Relaxed structures: R-3m PdCoO2(0001) on I4/mmm In(110)

5 cells of PdCoO2(0001) on 3 of In(110), with [10-10] along [001]; the film is strained by −0.4% and −3.2% in the plane and +1.0% along its normal. The learned potential PET-MAD placed the film on the substrate, for up to three pairs of terminations. DFT then relaxed up to 6 Å on each side of the interface, with the rest of the substrate held and the rest of the film rigid, and the same atoms of each slab alone.

The interface (10 Co, 15 In, 20 O and 10 Pd atoms), relaxed in r2SCAN+rVV10:
55
Lattice="-3.3536 3.3224 0 -3.2605 -6.6448 0 0 0 34.56" pbc="T T F"
In -3.29 -3.324 6.641
In -3.321 -0.001 6.641
In -3.352 3.321 6.641
In -4.967 -1.667 8.977
In -1.645 -1.667 8.977
In -1.676 1.656 8.977
In -3.291 -3.322 11.312
In -3.322 0 11.312
In 0 0 11.312
In -4.997 -1.653 13.602
In -1.635 -1.604 13.616
In -4.83 -5.046 13.79
In -3.38 -3.025 15.937
In -3.584 0.091 15.927
In -3.275 3.23 15.968
Pd -2.135 -3.794 18.063
Pd -4.862 -3.125 18.085
Pd -2.855 -1.161 18.067
Pd -0.92 0.889 18.105
Pd -3.551 1.553 18.086
O -2.164 -3.808 20.206
O -4.838 -3.137 20.216
O -2.851 -1.147 20.211
O -0.895 0.86 20.228
O -3.549 1.521 20.222
Co -3.293 -2.685 21.186
Co -5.961 -2.017 21.191
Co -1.325 -0.69 21.196
Co -3.985 -0.028 21.188
Co -2.016 1.972 21.201
O -3.735 -4.221 22.177
O -1.76 -2.235 22.174
O -4.422 -1.569 22.173
O -2.454 0.428 22.179
O -3.144 3.091 22.18
Pd -3.731 -4.225 24.171
Pd -1.756 -2.231 24.171
Pd -4.421 -1.567 24.171
Pd -2.446 0.427 24.171
Pd -3.135 3.085 24.171
O -3.725 -4.225 26.134
O -1.75 -2.231 26.134
O -4.415 -1.567 26.134
O -2.44 0.427 26.134
O -3.129 3.084 26.134
Co -2.19 -3.771 27.143
Co -4.855 -3.106 27.143
Co -2.88 -1.113 27.143
Co -0.905 0.881 27.143
Co -3.569 1.545 27.143
O -2.627 -5.313 28.032
O -3.316 -2.655 28.032
O -1.341 -0.662 28.032
O -4.006 0.003 28.032
O -2.031 1.996 28.032

The strained slab of R-3m PdCoO2(0001) alone (10 Co, 20 O and 10 Pd atoms), relaxed in r2SCAN+rVV10:
40
Lattice="-3.3536 3.3224 0 -3.2605 -6.6448 0 0 0 23.04" pbc="T T F"
Pd -2.191 -3.788 6.57
Pd -4.855 -3.123 6.57
Pd -2.88 -1.13 6.57
Pd -0.906 0.864 6.57
Pd -3.57 1.528 6.57
O -2.173 -3.804 8.625
O -4.837 -3.14 8.625
O -2.862 -1.146 8.625
O -0.887 0.847 8.625
O -3.551 1.512 8.625
Co -3.301 -2.687 9.604
Co -5.965 -2.022 9.604
Co -1.326 -0.693 9.604
Co -3.99 -0.029 9.604
Co -2.015 1.965 9.604
O -3.739 -4.227 10.59
O -1.764 -2.234 10.59
O -4.428 -1.569 10.59
O -2.454 0.424 10.59
O -3.143 3.082 10.59
Pd -3.734 -4.229 12.596
Pd -1.759 -2.235 12.596
Pd -4.424 -1.571 12.596
Pd -2.449 0.423 12.596
Pd -3.138 3.08 12.596
O -3.728 -4.229 14.559
O -1.753 -2.236 14.559
O -4.418 -1.571 14.559
O -2.443 0.422 14.559
O -3.132 3.08 14.559
Co -2.193 -3.775 15.568
Co -4.858 -3.11 15.568
Co -2.883 -1.117 15.568
Co -0.908 0.877 15.568
Co -3.572 1.541 15.568
O -2.63 -5.317 16.457
O -3.319 -2.659 16.457
O -1.344 -0.666 16.457
O -4.009 -0.001 16.457
O -2.034 1.992 16.457

The interface (10 Co, 15 In, 20 O and 10 Pd atoms), relaxed in r2SCAN+rVV10:
55
Lattice="-3.3536 3.3224 0 -3.2605 -6.6448 0 0 0 34.56" pbc="T T F"
In -3.29 -3.324 6.743
In -3.321 -0.001 6.743
In -3.352 3.321 6.743
In -4.967 -1.667 9.079
In -1.645 -1.667 9.079
In -1.676 1.656 9.079
In -3.291 -3.322 11.414
In -3.322 0 11.414
In 0 0 11.414
In -4.91 -1.623 13.839
In -1.545 -1.625 13.803
In -4.841 -4.958 13.858
In -3.275 -3.268 16.144
In -3.255 0.063 16.108
In -6.541 -3.297 16.245
O -4.09 -5.596 18.03
O -2.162 -3.573 18.046
O -4.812 -2.937 17.998
O -3.503 1.753 18.004
O -2.838 -0.899 18.057
Co -5.235 -4.464 19.044
Co -2.575 -5.12 19.058
Co -3.28 -2.452 19.073
Co -1.294 -0.468 19.066
Co -3.968 0.211 19.074
O -3.706 -4.005 20.03
O -6.358 -3.348 20.027
O -1.747 -2 20.039
O -4.404 -1.33 20.037
O -2.422 0.653 20.033
Pd -3.705 -4.008 22.034
Pd -6.364 -3.346 22.032
Pd -1.736 -2.01 22.038
Pd -4.398 -1.343 22.037
Pd -2.419 0.646 22.035
O -3.702 -4.012 24.03
O -6.366 -3.348 24.03
O -1.727 -2.019 24.03
O -4.391 -1.354 24.03
O -2.416 0.639 24.03
Co -4.141 -5.553 25.01
Co -2.167 -3.559 25.01
Co -4.831 -2.895 25.01
Co -2.856 -0.901 25.01
Co -3.545 1.757 25.01
O -2.603 -5.099 25.969
O -5.268 -4.434 25.969
O -3.293 -2.441 25.969
O -1.318 -0.447 25.969
O -3.982 0.217 25.969
Pd -2.587 -5.09 28.05
Pd -5.252 -4.425 28.05
Pd -3.277 -2.432 28.05
Pd -1.302 -0.438 28.05
Pd -3.966 0.226 28.05

The strained slab of R-3m PdCoO2(0001) alone (10 Co, 20 O and 10 Pd atoms), relaxed in r2SCAN+rVV10:
40
Lattice="-3.3536 3.3224 0 -3.2605 -6.6448 0 0 0 23.04" pbc="T T F"
O -4.123 -5.561 6.542
O -2.148 -3.567 6.543
O -4.813 -2.903 6.543
O -2.837 -0.909 6.542
O -3.527 1.748 6.542
Co -2.584 -5.11 7.444
Co -5.248 -4.445 7.444
Co -3.273 -2.452 7.444
Co -1.298 -0.458 7.444
Co -3.962 0.206 7.444
O -3.712 -3.992 8.454
O -6.376 -3.327 8.454
O -1.737 -1.999 8.454
O -4.402 -1.334 8.454
O -2.427 0.659 8.454
Pd -3.708 -3.998 10.432
Pd -6.372 -3.334 10.432
Pd -1.733 -2.005 10.432
Pd -4.397 -1.34 10.432
Pd -2.422 0.653 10.432
O -3.705 -4.002 12.437
O -6.369 -3.338 12.437
O -1.73 -2.009 12.437
O -4.394 -1.344 12.437
O -2.419 0.649 12.437
Co -4.144 -5.543 13.418
Co -2.169 -3.55 13.418
Co -4.833 -2.885 13.418
Co -2.859 -0.892 13.418
Co -3.548 1.766 13.418
O -2.606 -5.089 14.376
O -5.27 -4.424 14.376
O -3.296 -2.431 14.376
O -1.321 -0.438 14.376
O -3.985 0.227 14.376
Pd -2.59 -5.08 16.458
Pd -5.254 -4.416 16.458
Pd -3.279 -2.422 16.458
Pd -1.304 -0.429 16.458
Pd -3.969 0.236 16.458
